Relaxed point defects in CdIn4Sb4S (R3m)

Each is one defect in a periodic cell, named by the atoms that it adds and removes. Nearby atoms may have rearranged, and its site needn't be the most stable one. Unless it was free, the lattice is the bulk crystal's, which may come from another functional.

Sb in place of one S atom (Cd16In64S15Sb65, charge -1), relaxed in r2SCAN:
160
Lattice="-18.2847 0 0 -9.1424 -15.835 0 -9.1424 5.2783 18.4558" pbc="T T T"
Cd -22.862 -15.809 0.008
Cd -18.282 -15.813 0
Cd -13.704 -15.812 0.011
Cd -25.126 -11.891 0.009
Cd -20.563 -11.872 0.003
Cd -16.003 -11.872 0.004
Cd -11.445 -11.894 0.01
Cd -9.143 -8.028 0
Cd -22.836 -7.927 -0.001
Cd -18.283 -7.924 0.004
Cd -13.732 -7.927 0.001
Cd -20.548 -3.964 0.009
Cd -16.024 -3.962 0.008
Cd -11.52 -3.903 0.005
Cd -6.766 -3.904 0.009
Cd -18.284 0 0.018
Sb -9.143 -5.282 0.677
S -22.849 -13.191 0.775
S -18.284 -13.181 0.771
S -13.721 -13.192 0.776
S -9.142 -13.203 0.771
S -11.481 -9.307 0.773
S -6.805 -9.304 0.774
S -20.556 -9.245 0.774
S -16.013 -9.246 0.773
S -18.286 -5.288 0.775
S -13.8 -5.289 0.772
S -4.485 -5.29 0.774
S -16.004 -1.317 0.771
S -2.279 -1.317 0.772
S -11.461 -1.242 0.772
S -6.823 -1.24 0.774
In -27.425 -13.197 3.285
In -22.848 -13.193 3.292
In -18.283 -13.203 3.285
In -13.716 -13.193 3.292
In -25.136 -9.227 3.284
In -20.571 -9.237 3.288
In -15.994 -9.236 3.287
In -11.429 -9.228 3.284
In -22.86 -5.291 3.284
In -18.284 -5.286 3.291
In -13.706 -5.29 3.283
In -20.568 -1.323 3.285
In -15.993 -1.323 3.284
In -11.413 -1.323 3.284
In -6.862 -1.322 3.285
In -9.14 -5.276 3.401
Sb -25.136 -14.519 4.236
Sb -20.566 -14.521 4.245
Sb -15.996 -14.519 4.245
Sb -11.426 -14.519 4.236
Sb -22.854 -10.557 4.246
Sb -18.281 -10.562 4.216
Sb -13.708 -10.557 4.245
Sb -9.139 -10.557 4.23
Sb -20.569 -6.601 4.248
Sb -15.995 -6.6 4.246
Sb -18.28 -2.643 4.236
Sb -13.704 -2.646 4.23
Sb -4.57 -2.647 4.23
Sb -11.441 -6.61 4.306
Sb -6.838 -6.609 4.308
Sb -9.136 -2.619 4.311
In -18.289 -10.556 7.046
In -22.86 -10.555 7.087
In -13.717 -10.555 7.085
In -27.432 -10.546 7.073
In -25.112 -6.616 7.135
In -20.573 -6.594 7.088
In -16.001 -6.595 7.087
In -11.461 -6.613 7.132
In -22.868 -2.643 7.073
In -18.288 -2.636 7.079
In -13.71 -2.642 7.073
In -9.145 -2.601 7.138
In -20.575 1.322 7.079
In -16.003 1.321 7.079
In -11.43 1.32 7.086
In -6.858 1.322 7.085
Sb -29.71 -11.874 8.048
Sb -25.15 -11.874 8.048
Sb -20.565 -11.872 8.039
Sb -16.009 -11.871 8.036
Sb -18.285 -7.927 8.038
Sb -20.576 -3.953 8.049
Sb -22.857 -0.006 8.047
Sb -13.717 -0.005 8.049
Sb -27.429 -7.917 8.07
Sb -22.832 -7.931 8.101
Sb -13.738 -7.933 8.099
Sb -25.144 -3.96 8.072
Sb -15.997 -3.954 8.05
Sb -11.43 -3.958 8.072
Sb -18.288 0.002 8.05
Sb -9.141 0.03 8.101
In -29.699 -11.874 10.893
In -25.153 -11.87 10.892
In -20.556 -11.869 10.878
In -16.013 -11.868 10.875
In -27.426 -7.919 10.911
In -22.844 -7.921 10.942
In -18.281 -7.934 10.876
In -13.719 -7.924 10.939
In -25.138 -3.957 10.913
In -11.429 -3.957 10.912
In -20.578 -3.948 10.893
In -15.988 -3.949 10.894
In -22.852 -0.012 10.892
In -18.284 0.001 10.893
In -13.716 -0.01 10.894
In -9.14 0.011 10.942
Sb -18.282 -5.292 11.81
Sb -22.864 2.644 11.809
Sb -13.703 2.646 11.813
Sb -29.707 -9.242 11.884
Sb -25.14 -9.239 11.885
Sb -20.554 -9.245 11.884
Sb -16.006 -9.245 11.885
Sb -27.425 -5.279 11.879
Sb -22.851 -5.274 11.885
Sb -13.711 -5.277 11.884
Sb -25.134 -1.321 11.885
Sb -20.565 -1.317 11.875
Sb -16 -1.318 11.876
Sb -11.428 -1.32 11.884
Sb -18.281 2.635 11.876
Sb -9.14 2.653 11.884
In -18.288 -5.303 14.639
In -22.877 2.65 14.639
In -13.699 2.651 14.643
In -29.715 -9.241 14.729
In -25.135 -9.24 14.73
In -20.569 -9.238 14.728
In -15.999 -9.235 14.728
In -27.427 -5.277 14.722
In -22.85 -5.276 14.73
In -13.721 -5.278 14.729
In -25.14 -1.313 14.731
In -20.552 -1.307 14.727
In -16.018 -1.308 14.727
In -11.432 -1.312 14.729
In -18.284 2.623 14.728
In -9.147 2.643 14.728
Sb -18.284 -2.703 15.644
Sb -20.621 1.352 15.647
Sb -32.002 -10.566 15.673
Sb -27.424 -10.561 15.674
Sb -22.847 -10.566 15.677
Sb -18.283 -10.556 15.691
Sb -29.712 -6.598 15.677
Sb -25.139 -6.598 15.678
Sb -20.561 -6.601 15.676
Sb -16.011 -6.597 15.675
Sb -27.428 -2.638 15.678
Sb -22.849 -2.634 15.675
Sb -13.72 -2.635 15.673
Sb -25.141 1.331 15.673
Sb -15.948 1.35 15.652
Sb -11.435 1.331 15.674

In in place of one Cd atom (Cd15In65S16Sb64, charge -1), relaxed in r2SCAN:
160
Lattice="-18.2847 0 0 -9.1424 -15.835 0 -9.1424 5.2783 18.4558" pbc="T T T"
Cd -15.984 -11.881 -0.002
Cd -6.831 -11.728 0
Cd -13.711 -7.916 0
Cd -9.139 -7.881 0.001
Cd -4.575 -7.921 -0.001
Cd -11.396 -3.977 0
Cd -6.888 -3.976 0.001
Cd -4.715 -0.054 0
Cd -9.138 -0.002 0.003
In -18.292 -0.011 0.578
S -22.839 -13.189 0.747
S -13.728 -13.189 0.747
S -18.285 -5.297 0.744
S -18.283 -13.196 0.757
S -9.133 -12.743 0.781
S -20.571 -9.24 0.757
S -15.999 -9.238 0.756
S -11.438 -9.146 0.794
S -6.841 -9.141 0.792
S -13.636 -5.342 0.791
S -9.142 -5.279 0.801
S -4.647 -5.341 0.791
S -2.693 -1.551 0.778
S -15.603 -1.548 0.775
S -11.338 -1.356 0.791
S -6.95 -1.357 0.793
In -27.426 -13.128 3.24
In -20.623 -1.35 3.235
In -15.948 -1.35 3.234
In -22.85 -13.2 3.255
In -18.281 -13.199 3.272
In -13.713 -13.198 3.254
In -25.143 -9.226 3.305
In -20.57 -9.24 3.273
In -15.995 -9.237 3.273
In -11.423 -9.223 3.307
In -22.868 -5.282 3.305
In -18.285 -5.282 3.252
In -13.702 -5.278 3.303
In -9.14 -5.28 3.318
In -11.417 -1.335 3.305
In -6.86 -1.334 3.306
Sb -25.155 -14.526 4.173
Sb -20.565 -14.519 4.231
Sb -15.993 -14.518 4.231
Sb -11.409 -14.525 4.172
Sb -22.852 -10.565 4.231
Sb -18.28 -10.56 4.229
Sb -13.712 -10.564 4.232
Sb -20.564 -6.602 4.23
Sb -16 -6.599 4.229
Sb -18.285 -2.626 4.172
Sb -9.14 -10.527 4.285
Sb -11.424 -6.595 4.265
Sb -6.857 -6.6 4.267
Sb -13.69 -2.652 4.281
Sb -4.588 -2.657 4.284
Sb -9.138 -2.645 4.268
In -18.289 -2.633 7.027
In -20.569 1.317 7.026
In -16.006 1.317 7.026
In -22.857 -10.559 7.075
In -18.288 -10.554 7.077
In -13.72 -10.555 7.076
In -27.432 -10.539 7.119
In -25.135 -6.603 7.102
In -20.571 -6.597 7.073
In -16.006 -6.596 7.073
In -11.438 -6.598 7.101
In -22.872 -2.647 7.117
In -13.702 -2.644 7.116
In -9.143 -2.626 7.103
In -11.431 1.324 7.074
In -6.859 1.325 7.074
Sb -29.719 -11.89 8.045
Sb -25.141 -11.89 8.044
Sb -20.559 -3.956 8.045
Sb -16.013 -3.954 8.044
Sb -22.849 0.008 8.045
Sb -18.287 0 8.026
Sb -13.724 0.011 8.045
Sb -20.57 -11.876 8.059
Sb -16.003 -11.874 8.06
Sb -27.429 -7.903 8.075
Sb -22.843 -7.927 8.063
Sb -18.287 -7.918 8.058
Sb -13.727 -7.922 8.062
Sb -25.153 -3.968 8.075
Sb -11.417 -3.962 8.075
Sb -9.142 0.018 8.066
In -29.722 -11.894 10.892
In -25.134 -11.891 10.892
In -20.559 -11.866 10.909
In -16.011 -11.868 10.91
In -27.426 -7.915 10.912
In -22.822 -7.934 10.913
In -18.283 -7.929 10.908
In -13.742 -7.934 10.912
In -25.142 -3.961 10.912
In -20.549 -3.959 10.893
In -16.015 -3.957 10.893
In -11.423 -3.956 10.912
In -22.846 0.013 10.892
In -18.283 -0.001 10.88
In -13.72 0.019 10.892
In -9.138 0.042 10.916
Sb -29.718 -9.248 11.848
Sb -25.129 -9.245 11.849
Sb -13.719 -5.28 11.848
Sb -11.427 -1.306 11.847
Sb -20.547 -9.246 11.925
Sb -16.014 -9.246 11.924
Sb -27.424 -5.279 11.886
Sb -22.841 -5.281 11.851
Sb -18.281 -5.29 11.886
Sb -25.136 -1.311 11.85
Sb -20.563 -1.319 11.864
Sb -15.998 -1.315 11.863
Sb -22.865 2.642 11.881
Sb -18.284 2.633 11.864
Sb -13.703 2.647 11.882
Sb -9.141 2.665 11.928
In -29.716 -9.242 14.688
In -25.14 -9.237 14.69
In -27.428 -5.276 14.727
In -22.85 -5.275 14.692
In -18.282 -5.29 14.735
In -13.718 -5.276 14.688
In -25.141 -1.311 14.692
In -20.571 -1.317 14.714
In -16.001 -1.316 14.713
In -11.432 -1.31 14.688
In -22.871 2.646 14.73
In -18.29 2.643 14.714
In -13.709 2.652 14.731
In -20.502 -9.274 14.794
In -16.063 -9.271 14.79
In -9.148 2.723 14.796
Sb -31.993 -10.546 15.673
Sb -27.426 -10.55 15.666
Sb -22.861 -10.54 15.675
Sb -29.717 -6.602 15.662
Sb -25.135 -6.598 15.665
Sb -20.58 -6.598 15.675
Sb -15.982 -6.6 15.676
Sb -27.429 -2.631 15.663
Sb -22.86 -2.638 15.665
Sb -18.284 -2.639 15.673
Sb -13.71 -2.639 15.662
Sb -25.152 1.313 15.673
Sb -20.574 1.322 15.672
Sb -16.002 1.323 15.672
Sb -11.424 1.314 15.673
Sb -18.28 -10.55 15.95
Cd -29.721 -6.607 18.452
Cd -20.578 -6.446 18.453
Cd -27.429 -2.627 18.452
Cd -25.022 1.226 18.453
Cd -11.557 1.227 18.453
Cd -22.711 5.214 18.454

One S vacancy (Cd7In28S6Sb28, charge -2), relaxed in r2SCAN+rVV10:
69
Lattice="-9.0944 -7.876 0 2.2736 -11.814 0 0 -2.6253 18.3531" pbc="T T T"
Cd -2.396 -11.763 0.047
Cd -4.591 -7.905 0.046
Cd -6.776 -11.863 0.071
Cd -2.275 -4.003 0.076
Cd -0.099 -7.907 0.325
Cd -4.529 -15.948 0.373
S -0.087 -13.232 0.8
S -4.546 -13.071 0.815
S -6.815 -9.293 0.84
S -2.435 -9.211 0.811
S -4.416 -5.356 0.819
S -0.005 -5.126 0.809
In -6.907 -16.47 1.85
In -4.625 -13.055 3.343
In -0.004 -12.98 3.346
In -2.166 -9.231 3.336
In 0.044 -5.187 3.34
In -6.822 -9.008 3.397
In -4.613 -5.308 3.354
Sb 0.358 -10.283 3.948
Sb -4.858 -18.131 4.03
Sb -6.821 -14.575 4.108
Sb -2.271 -14.408 4.173
Sb -4.532 -10.422 4.246
Sb -2.253 -6.564 4.219
Sb 0.004 -2.567 4.253
In -4.527 -18.406 6.842
In 0.085 -10.512 6.796
In -6.792 -14.508 6.96
In -2.273 -14.447 7
In -2.231 -6.586 7.041
In -4.516 -10.512 7.057
In 0.019 -2.613 7.068
Sb -2.179 -11.81 7.937
Sb -6.778 -19.67 7.997
Sb -4.513 -15.819 7.989
Sb -6.791 -11.877 7.974
Sb 0.042 -7.951 7.989
Sb -4.54 -7.879 7.99
Sb -2.259 -3.954 8.015
In -6.818 -19.656 10.824
In -4.558 -15.758 10.82
In -6.813 -11.814 10.813
In -2.234 -11.8 10.777
In -4.569 -7.863 10.82
In 0.014 -7.915 10.82
In -2.286 -3.918 10.845
Sb -2.276 -17.068 11.838
Sb -4.513 -13.126 11.771
Sb 0.023 -13.114 11.847
Sb -6.829 -9.193 11.832
Sb -2.277 -9.197 11.81
Sb 0.005 -5.278 11.769
Sb -6.803 -17.07 11.893
In -4.565 -13.131 14.619
In -0.024 -5.248 14.598
In -2.326 -17.093 14.681
In -0.047 -13.054 14.705
In -2.258 -9.192 14.66
In -6.8 -9.111 14.686
In -6.829 -17.102 14.754
Sb -2.286 -14.456 15.618
Sb -6.837 -14.434 15.622
Sb -4.549 -10.515 15.609
Sb -2.279 -6.565 15.627
Sb -0.002 -2.615 15.586
Sb -4.542 -18.375 15.837
Sb -0.023 -10.485 15.804
Cd -0.037 -3.411 18.23

One S vacancy (Cd7In28S6Sb28, charge -1, atomic moments summing to 0.5 μB), relaxed in r2SCAN+rVV10:
69
Lattice="-9.0944 -7.876 0 2.2736 -11.814 0 0 -2.6253 18.3531" pbc="T T T"
Cd -6.77 -11.903 0.048
Cd -2.356 -11.76 0.042
Cd -4.56 -7.907 0.042
Cd -2.281 -4.045 0.075
Cd -4.51 -15.796 0.28
Cd -0.043 -7.869 0.264
S -0.069 -13.271 0.787
S -4.524 -13.09 0.828
S -6.796 -9.331 0.817
S -2.36 -9.197 0.809
S -4.482 -5.328 0.801
S 0.008 -5.197 0.818
In -6.831 -16.608 2.061
In -0.004 -12.997 3.321
In -2.196 -9.207 3.34
In -4.609 -5.265 3.337
In -4.633 -13.042 3.363
In -6.84 -9.034 3.356
In 0.034 -5.193 3.354
Sb -4.83 -18.149 4
Sb 0.309 -10.296 3.951
Sb -6.826 -14.552 4.152
Sb -2.279 -14.385 4.186
Sb -2.273 -6.548 4.226
Sb -4.55 -10.409 4.253
Sb -0.006 -2.569 4.253
In 0.074 -10.469 6.814
In -4.587 -18.344 6.854
In -6.815 -14.461 6.996
In -2.278 -14.416 7.01
In -4.538 -10.476 7.07
In -2.262 -6.554 7.05
In 0 -2.6 7.072
Sb -2.194 -11.776 7.928
Sb -6.804 -19.656 7.992
Sb -4.528 -15.773 7.995
Sb -6.807 -11.835 7.994
Sb 0.016 -7.915 7.991
Sb -4.583 -7.836 7.973
Sb -2.278 -3.93 8.032
In -6.818 -19.664 10.826
In -4.55 -15.762 10.831
In -6.816 -11.811 10.831
In -2.233 -11.797 10.773
In -4.569 -7.859 10.817
In 0.005 -7.913 10.82
In -2.294 -3.923 10.864
Sb -4.509 -13.127 11.765
Sb 0.02 -13.115 11.844
Sb -6.823 -9.19 11.833
Sb -2.279 -9.199 11.81
Sb 0.003 -5.282 11.767
Sb -6.808 -17.072 11.868
Sb -2.279 -17.077 11.86
In -4.553 -13.147 14.608
In -0.015 -5.27 14.59
In -6.827 -17.098 14.716
In -2.304 -17.118 14.706
In -0.034 -13.103 14.696
In -6.786 -9.157 14.684
In -2.242 -9.218 14.664
Sb -6.826 -14.451 15.609
Sb -2.283 -14.475 15.621
Sb -4.527 -10.538 15.612
Sb -2.257 -6.596 15.632
Sb 0.01 -2.645 15.58
Sb -4.559 -18.4 15.79
Sb 0.013 -10.524 15.773
Cd -0.023 -3.448 18.215

One Sb vacancy (Cd7In28S7Sb27, charge -3), relaxed in r2SCAN+rVV10:
69
Lattice="-9.0944 -7.876 0 2.2736 -11.814 0 0 -2.6253 18.3531" pbc="T T T"
Cd -4.542 -15.761 0.03
Cd -6.818 -11.813 0.027
Cd 2.271 -11.805 -0.002
Cd 0.004 -7.9 0.046
Cd -2.291 -3.944 0.021
S -0.027 -13.123 0.737
S -6.799 -9.175 0.723
S -6.81 -17.08 0.808
S -4.543 -13.126 0.782
S -2.272 -9.201 0.79
S -4.551 -5.268 0.799
S 0.002 -5.26 0.765
In -6.84 -9.101 3.25
In -4.561 -13.116 3.327
In -0.01 -13.066 3.271
In -2.25 -9.23 3.341
In -4.634 -5.266 3.346
In -0.004 -5.245 3.299
In -6.836 -17.146 3.354
Sb -2.283 -6.566 4.233
Sb 0.006 -2.6 4.174
Sb -6.832 -14.473 4.256
Sb -2.266 -14.448 4.274
Sb -4.583 -10.484 4.263
Sb -0.003 -10.532 4.437
Sb -6.85 -6.594 4.473
In 0.037 -1.769 6.967
In -6.872 -14.426 7.136
In -2.113 -6.522 7.09
In -2.322 -14.64 7.163
In -4.558 -10.486 7.153
In 0.453 -11.122 7.426
In -5.03 -19.003 7.491
Sb -7.016 -11.664 7.924
Sb -2.006 -3.753 7.914
Sb -4.683 -16.046 7.966
Sb -2.29 -11.925 7.97
Sb 0.041 -8.167 7.953
Sb -4.5 -7.787 7.981
In -6.808 -19.441 10.102
In -4.62 -15.744 10.795
In -2.243 -11.867 10.796
In -6.838 -11.693 10.763
In -4.534 -7.891 10.812
In 0.048 -7.856 10.782
In -2.25 -3.832 10.753
Sb 0.199 -12.997 11.648
Sb -2.246 -17.022 11.717
Sb -4.579 -13.102 11.743
Sb -6.956 -9.042 11.671
Sb 0.01 -5.225 11.75
Sb -6.825 -17.128 11.81
Sb -2.234 -9.21 11.759
In 0.034 -13.089 14.49
In -6.831 -9.155 14.509
In -6.818 -17.06 14.626
In -2.263 -17.033 14.552
In -4.556 -13.116 14.571
In -2.254 -9.19 14.582
In 0.001 -5.241 14.582
Sb -2.237 -14.409 15.535
Sb -4.55 -10.488 15.548
Sb -4.516 -18.374 15.59
Sb -6.813 -14.436 15.594
Sb 0.015 -10.516 15.613
Sb -2.269 -6.566 15.58
Sb 0.012 -2.612 15.559
Cd -2.282 -14.425 18.336
Cd -4.534 -10.501 18.343

One Sb vacancy (Cd7In28S7Sb27, charge +1), relaxed in r2SCAN+rVV10:
69
Lattice="-9.0944 -7.876 0 2.2736 -11.814 0 0 -2.6253 18.3531" pbc="T T T"
Cd -2.285 -11.709 0.008
Cd -4.498 -7.898 0.03
Cd -6.812 -11.81 0.559
S -6.83 -17.119 0.74
S -4.581 -13.086 0.726
S -0.068 -13.099 0.722
S -2.251 -9.134 0.745
S -4.612 -5.248 0.707
S 0.06 -5.221 0.714
S -6.799 -9.253 0.75
In -0.021 -13.106 3.235
In -4.59 -5.223 3.222
In -0.014 -5.249 3.25
In -6.84 -17.076 3.257
In -4.546 -13.118 3.27
In -6.836 -9.186 3.285
In -2.296 -9.173 3.262
Sb -6.822 -14.45 4.192
Sb -2.267 -14.443 4.214
Sb -4.551 -10.505 4.231
Sb -0.019 -10.502 4.201
Sb -6.828 -6.567 4.205
Sb -2.304 -6.546 4.164
Sb -0.023 -2.627 4.202
In -4.56 -18.38 7.043
In -6.841 -14.436 7.031
In -0.031 -10.502 7.029
In -2.295 -6.538 6.996
In -0.028 -2.603 7.044
In -2.271 -14.454 7.061
In -4.565 -10.498 7.073
Sb -6.84 -19.675 8.008
Sb -4.555 -15.759 7.995
Sb -6.847 -11.819 8.007
Sb -2.278 -11.833 8.012
Sb -4.539 -7.872 8.003
Sb -0.029 -7.88 7.954
Sb -2.262 -3.954 8.044
In -6.846 -19.654 10.845
In -4.557 -15.807 10.823
In -6.924 -11.798 10.839
In -2.26 -11.791 10.84
In -4.516 -7.871 10.839
In -0.024 -7.825 10.768
In -2.25 -3.958 10.891
Sb -4.587 -13.138 11.691
Sb -2.265 -17.075 11.822
Sb -6.865 -17.023 11.806
Sb 0.014 -13.142 11.817
Sb -6.823 -9.162 11.763
Sb -2.246 -9.191 11.834
Sb 0.009 -5.297 11.932
In -4.198 -12.879 14.435
In -7.075 -16.566 14.622
In 0.241 -13.282 14.637
In -6.984 -9.043 14.577
In -2.268 -17.129 14.656
In -2.286 -9.323 14.688
In 0.533 -5.885 14.744
Sb -4.774 -18.153 15.525
Sb -2.177 -6.644 15.54
Sb -2.197 -14.435 15.585
Sb -8.899 -10.861 15.551
Sb 0.112 -10.554 15.562
Sb -4.708 -10.43 15.616
Cd -4.611 -18.424 18.284
Cd 2.196 -14.439 18.29
Cd 0.069 -10.484 18.334
Cd -2.415 -6.504 18.284

One Sb vacancy (Cd7In28S7Sb27, charge -1), relaxed in r2SCAN+rVV10:
69
Lattice="-9.0944 -7.876 0 2.2736 -11.814 0 0 -2.6253 18.3531" pbc="T T T"
Cd -2.244 -11.846 0.04
Cd -6.823 -11.943 0.115
Cd -9.012 -7.865 0.062
Cd -4.506 -7.918 0.063
Cd 0.087 -7.842 0.119
Cd -2.17 -4.008 0.144
S -6.717 -17.032 0.748
S -4.505 -13.214 0.724
S 0.081 -13.129 0.766
S -2.241 -9.257 0.799
S -6.786 -9.227 0.779
S -4.46 -5.287 0.804
S 0.206 -5.396 1.189
In -6.422 -16.43 3.213
In -4.898 -13.737 3.204
In 0.131 -12.962 3.277
In -2.294 -9.445 3.331
In -6.809 -9.22 3.303
In -4.386 -5.204 3.346
In 0.373 -5.569 3.874
Sb -2.232 -14.311 4.144
Sb -4.666 -10.879 4.122
Sb 0.327 -10.232 4.133
Sb -2.227 -6.753 4.227
Sb -6.756 -6.513 4.17
Sb 0.009 -2.711 4.224
In -7.238 -14.227 6.47
In -4.625 -18.265 6.996
In -2.367 -14.41 6.974
In -4.668 -10.522 6.956
In -0.054 -10.408 6.957
In -2.383 -6.585 7.042
In -0.067 -2.521 7.039
Sb -4.829 -15.563 7.721
Sb -2.319 -11.766 7.936
Sb -6.889 -19.604 7.998
Sb -6.929 -11.833 7.968
Sb -4.67 -7.888 7.965
Sb -0.046 -7.817 7.994
Sb -2.345 -3.922 7.953
In -4.649 -15.674 10.63
In -6.863 -19.653 10.822
In -6.868 -11.828 10.803
In -2.296 -11.769 10.781
In -4.586 -7.864 10.797
In -0.021 -7.832 10.824
In -2.311 -3.913 10.785
Sb -2.345 -17.028 11.697
Sb -6.828 -17.031 11.79
Sb -4.561 -13.114 11.777
Sb -0.027 -13.111 11.799
Sb -6.852 -9.199 11.76
Sb -2.292 -9.162 11.799
Sb -0.044 -5.229 11.833
In -2.255 -17.064 14.571
In -6.82 -17.045 14.639
In -4.556 -13.144 14.638
In -0.006 -13.105 14.647
In -6.811 -9.214 14.592
In -2.261 -9.187 14.647
In -0.002 -5.236 14.675
Sb -4.513 -18.401 15.528
Sb -2.261 -14.466 15.599
Sb -4.529 -10.52 15.614
Sb 0.013 -2.609 15.624
Sb -6.822 -14.447 15.665
Sb 0.017 -10.497 15.662
Sb -2.251 -6.577 15.671
Cd -4.459 -18.409 18.297

One Sb vacancy (Cd7In28S7Sb27, charge +2, atomic moments summing to 0.4 μB), relaxed in r2SCAN+rVV10:
69
Lattice="-9.0944 -7.876 0 2.2736 -11.814 0 0 -2.6253 18.3531" pbc="T T T"
Cd -4.594 -15.8 0.03
Cd 2.228 -11.832 0.01
Cd -2.295 -11.75 0.038
Cd -2.321 -3.894 0.008
Cd -4.501 -7.866 0.052
Cd 0.05 -7.887 0.064
Cd -6.838 -11.802 0.572
S -4.6 -13.107 0.716
S -0.033 -13.115 0.734
S -6.814 -9.225 0.727
S -4.561 -5.252 0.734
S 0.032 -5.22 0.732
S -6.825 -17.097 0.762
S -2.254 -9.169 0.754
In -6.85 -17.044 3.282
In -4.55 -13.118 3.276
In -0.014 -13.097 3.254
In -6.833 -9.158 3.286
In -2.289 -9.178 3.278
In -4.564 -5.236 3.252
In -0.021 -5.235 3.289
Sb -6.825 -14.429 4.214
Sb -2.266 -14.437 4.192
Sb -4.555 -10.499 4.209
Sb -0.013 -10.496 4.219
Sb -2.289 -6.558 4.195
Sb -6.832 -6.543 4.199
Sb -0.011 -2.609 4.195
In -4.553 -18.384 7.03
In -2.28 -14.434 7.025
In -4.55 -10.503 7.045
In -0.015 -10.507 7.047
In -2.279 -6.539 7.027
In -0.014 -2.621 7.026
In -6.831 -14.433 7.053
Sb -6.823 -19.696 7.991
Sb -4.541 -15.763 7.978
Sb -6.827 -11.811 7.988
Sb -2.279 -11.831 8.01
Sb -4.537 -7.877 7.977
Sb -0.012 -7.882 7.976
Sb -2.271 -3.932 8.004
In -6.835 -19.691 10.812
In -4.502 -15.776 10.794
In -6.878 -11.783 10.804
In -2.263 -11.822 10.834
In -4.541 -7.87 10.795
In -0.047 -7.835 10.788
In -2.253 -3.92 10.836
Sb -6.831 -17.026 11.706
Sb -4.591 -13.143 11.721
Sb -2.233 -17.077 11.78
Sb 0.011 -13.129 11.826
Sb -6.815 -9.166 11.771
Sb -2.276 -9.204 11.777
Sb 0.013 -5.263 11.839
In -6.848 -17.338 14.458
In -4.318 -12.951 14.475
In -2.209 -17.079 14.591
In 0.053 -13.145 14.645
In -2.322 -9.22 14.589
In -6.901 -9.149 14.578
In 0.204 -5.416 14.671
Sb -4.529 -18.324 15.61
Sb -2.277 -14.458 15.613
Sb -4.638 -10.463 15.63
Sb -0.023 -10.483 15.638
Sb -2.206 -6.615 15.593
Sb 0.045 -2.73 15.597

One Sb vacancy (Cd7In28S7Sb27, charge -2, atomic moments summing to 0.5 μB), relaxed in r2SCAN+rVV10:
69
Lattice="-9.0944 -7.876 0 2.2736 -11.814 0 0 -2.6253 18.3531" pbc="T T T"
Cd -6.818 -19.678 0.005
Cd -4.555 -15.77 0.017
Cd -6.814 -11.834 0.011
Cd -2.273 -11.799 0.01
Cd -2.277 -3.922 0.023
Cd -0.004 -7.889 0.053
S -6.793 -9.194 0.705
S -6.827 -17.085 0.805
S -4.54 -13.141 0.779
S -0.006 -13.11 0.777
S -2.254 -9.203 0.823
S -4.549 -5.268 0.77
S 0.003 -5.241 0.776
In -6.814 -9.143 3.222
In -6.859 -17.154 3.343
In -4.545 -13.137 3.316
In 0.015 -13.064 3.311
In -4.585 -5.263 3.304
In 0.014 -5.238 3.307
In -2.207 -9.257 3.377
Sb -6.819 -14.486 4.235
Sb -2.264 -6.576 4.215
Sb 0.032 -2.598 4.214
Sb -2.248 -14.463 4.26
Sb -4.555 -10.506 4.251
Sb -6.825 -6.596 4.345
Sb 0.041 -10.556 4.542
In -8.887 -9.766 7.024
In -2.321 -14.664 7.134
In -6.871 -14.473 7.098
In -4.476 -10.481 7.125
In -2.136 -6.463 7.057
In -4.962 -19.001 7.235
In 0.48 -11.039 7.591
Sb -4.686 -16.092 7.942
Sb -6.891 -11.729 7.936
Sb -1.993 -3.713 7.929
Sb -2.257 -11.962 7.993
Sb -0.002 -8.104 7.966
Sb -4.5 -7.778 7.96
In -6.98 -19.479 10.224
In -4.62 -15.749 10.765
In -2.297 -11.838 10.815
In -6.842 -11.702 10.77
In -4.554 -7.859 10.789
In 0.003 -7.8 10.781
In -2.278 -3.831 10.764
Sb -6.982 -9.029 11.602
Sb -2.269 -17.015 11.727
Sb 0.088 -13.023 11.728
Sb -6.862 -17.083 11.772
Sb -4.6 -13.118 11.752
Sb -2.264 -9.183 11.758
Sb -0.01 -5.188 11.765
In -6.861 -9.138 14.475
In -6.838 -17.068 14.602
In -2.276 -17.021 14.567
In -4.567 -13.115 14.583
In 0.014 -13.087 14.563
In -2.275 -9.173 14.586
In -0.01 -5.23 14.595
Sb -4.573 -10.477 15.525
Sb -4.535 -18.369 15.573
Sb -6.825 -14.444 15.578
Sb -2.26 -14.408 15.568
Sb -0.007 -10.495 15.62
Sb -2.28 -6.552 15.583
Sb 0.013 -2.606 15.567
Cd -4.529 -10.504 18.331
